Relaxed structures: I-42d MgGeAs2(001) on Pm-3m BaSnO3(100)

1 cell of MgGeAs2(001) on 2 of BaSnO3(100), with [100] along [011]; the film is strained by −1.9% and −1.9% in the plane and +2.5% along its normal. The learned potential PET-MAD placed the film on the substrate, for up to three pairs of terminations. DFT then relaxed up to 6 Å on each side of the interface, with the rest of the substrate held and the rest of the film rigid, and the same atoms of each slab alone.

The interface (16 As, 10 Ba, 8 Ge, 8 Mg, 30 O and 10 Sn atoms), relaxed in r2SCAN+rVV10:
82
Lattice="4.1233 4.1233 0 -4.1233 4.1233 0 0 0 56" pbc="T T F"
O 2.059 2.06 6.725
O 2.059 6.183 6.725
Ba -4.122 4.122 6.85
Ba 0.001 4.122 6.85
O 0 2.06 8.786
O -2.061 4.122 8.786
O 2.062 4.122 8.786
Sn -2.063 6.183 8.764
O 0 6.183 8.786
Sn 2.061 6.183 8.764
O -2.063 2.062 10.835
O 2.061 2.062 10.835
Ba -0.003 4.12 10.864
Ba 4.121 4.12 10.864
Sn -2.062 2.062 12.898
O 0 2.062 12.898
Sn 2.062 2.062 12.898
O -2.062 4.123 12.898
O 2.062 4.123 12.898
O 0 6.185 12.898
Ba 0 0 14.96
O -2.062 2.062 14.96
O 2.062 2.062 14.96
Ba 0 4.123 14.96
Sn -2.062 2.062 17.022
O 0 2.062 17.022
Sn 2.062 2.062 17.022
O -2.062 4.123 17.022
O 2.062 4.123 17.022
O 0 6.185 17.022
Ba 0 0 19.083
O -2.062 2.062 19.083
O 2.062 2.062 19.083
Ba 0 4.123 19.083
O 0.003 2.063 21.073
Sn 2.054 2.064 21.148
O -2.046 4.128 21.14
Sn -2.045 2.069 21.154
O 2.052 4.128 21.169
O 0.004 6.184 21.211
Ba 0.007 0.011 23.069
O 1.914 2.041 23.224
O -1.899 2.103 23.237
Ba 0.011 4.137 23.238
O 0.005 6.29 24.966
O 2.259 4.122 25.225
O -2.264 4.126 25.34
Sn -2.044 6.187 25.302
Sn 2.052 6.181 25.33
O 0.015 1.917 25.548
Mg -0.016 8.223 26.218
As -1.186 6.251 27.878
Ge 1.37 6.084 27.998
As 1.955 3.899 29.218
As -2.487 3.952 29.272
Mg -0.305 3.726 30.64
Ge -0.241 7.934 30.8
As -0.412 5.907 32.13
As -0.248 1.66 32.189
Ge -2.388 5.819 33.588
Mg 1.735 5.82 33.585
As 1.639 3.664 35.004
As -2.295 3.851 35.006
Ge -0.327 3.756 36.426
Mg -0.329 7.879 36.422
As -0.422 1.788 37.843
As -0.232 5.723 37.843
Mg -2.389 5.82 39.261
Ge 1.735 5.819 39.264
As -2.484 3.664 40.68
As 1.828 3.851 40.682
Mg -0.329 3.756 42.098
Ge -0.327 7.879 42.103
As -0.232 1.6 43.52
As -0.422 5.911 43.52
Ge -2.369 5.84 44.905
Mg 1.707 5.762 44.985
As -2.338 3.883 46.33
As 1.739 3.599 46.478
Ge -0.396 3.219 47.547
Mg 3.92 4.096 47.988
As -1.186 1.982 49.277

The strained slab of I-42d MgGeAs2(001) alone (16 As, 8 Ge and 8 Mg atoms), relaxed in r2SCAN+rVV10:
32
Lattice="4.1233 4.1233 0 -4.1233 4.1233 0 0 0 36" pbc="T T F"
As -0.037 4.911 6.657
Mg -2.045 6.062 7.82
Ge 1.252 5.804 8.287
As -2.539 3.841 9.332
As 1.926 3.888 9.536
Mg -0.356 3.789 10.78
Ge -0.248 7.969 10.962
As -0.188 1.704 12.33
As -0.362 5.935 12.289
Ge -2.337 5.902 13.732
Mg 1.786 5.904 13.729
As 1.69 3.748 15.148
As -2.244 3.935 15.15
Ge -0.276 3.839 16.571
Mg -0.278 7.962 16.566
As -0.371 1.871 17.988
As -0.181 5.807 17.988
Mg -2.337 5.904 19.406
Ge 1.786 5.902 19.409
As -2.433 3.748 20.825
As 1.879 3.935 20.827
Mg -0.278 3.839 22.243
Ge -0.276 7.963 22.247
As -0.181 1.683 23.665
As -0.371 5.994 23.665
Ge -2.318 5.923 25.05
Mg 1.758 5.846 25.13
As -2.287 3.966 26.475
As 1.79 3.682 26.622
Ge -0.345 3.302 27.692
Mg 3.971 4.179 28.132
As -1.135 2.065 29.422

The interface (16 As, 10 Ba, 8 Ge, 8 Mg, 30 O and 10 Sn atoms), relaxed in r2SCAN+rVV10:
82
Lattice="4.1233 4.1233 0 -4.1233 4.1233 0 0 0 56" pbc="T T F"
O -0.001 2.059 6.794
Sn 2.06 2.06 6.813
O -2.059 4.122 6.794
O 2.064 4.122 6.794
O -0.001 6.182 6.794
Sn 2.06 6.184 6.813
Ba -0.002 4.12 8.785
O -2.062 6.184 8.839
O 2.062 6.184 8.839
Ba -0.002 8.243 8.785
O 0.001 2.061 10.895
O -2.059 4.122 10.896
O 2.064 4.122 10.896
Sn -2.061 6.183 10.901
O 0.001 6.184 10.895
Sn 2.062 6.183 10.901
Ba 0 0 12.955
O -2.062 2.062 12.955
O 2.062 2.062 12.955
Ba 0 4.123 12.955
Sn -2.062 2.062 15.017
O 0 2.062 15.017
Sn 2.062 2.062 15.017
O -2.062 4.123 15.017
O 2.062 4.123 15.017
O 0 6.185 15.017
Ba 0 0 17.079
O -2.062 2.062 17.079
O 2.062 2.062 17.079
Ba 0 4.123 17.079
Sn -2.062 2.062 19.14
O 0 2.062 19.14
Sn 2.062 2.062 19.14
O -2.062 4.123 19.14
O 2.062 4.123 19.14
O 0 6.185 19.14
O 2.085 2.105 21.202
Ba -0.002 4.125 21.164
O 2.039 6.13 21.222
Ba 0.002 8.242 21.171
O -0.007 2.067 23.232
Sn 2.045 2.063 23.225
O -2.062 4.113 23.176
Sn -2.048 2.061 23.306
O 0.006 6.202 23.33
O 2.057 4.121 23.39
Ba -0.091 4.207 25.228
O -2.139 5.891 25.241
Ba -4.086 4.11 25.283
O -1.957 2.143 25.452
As 1.78 2.594 27.013
Mg -1.847 1.928 27.499
Ge -0.366 6.174 28.238
As -0.989 4.026 29.187
As 2.958 4.134 29.354
Ge 0.94 3.888 30.702
Mg -3.092 3.999 30.716
As 1.031 5.907 32.088
As 0.892 1.981 32.173
Ge -1.103 1.876 33.54
Mg -1.103 6.001 33.537
As -1.199 3.845 34.956
As 3.114 4.032 34.958
Ge -3.165 3.936 36.378
Mg 0.956 3.936 36.374
As 1.053 1.78 37.796
As 0.864 6.091 37.796
Mg -1.103 1.877 39.214
Ge -1.103 5.999 39.217
As 2.925 3.845 40.633
As -1.01 4.032 40.635
Mg -3.167 3.936 42.05
Ge 0.958 3.936 42.055
As 0.864 1.968 43.472
As 1.053 5.904 43.472
Ge -1.084 1.897 44.857
Mg -1.131 5.943 44.938
As 3.071 4.063 46.282
As -1.099 3.779 46.43
Ge -3.234 3.399 47.5
Mg 1.082 4.277 47.94
As 0.1 6.285 49.229
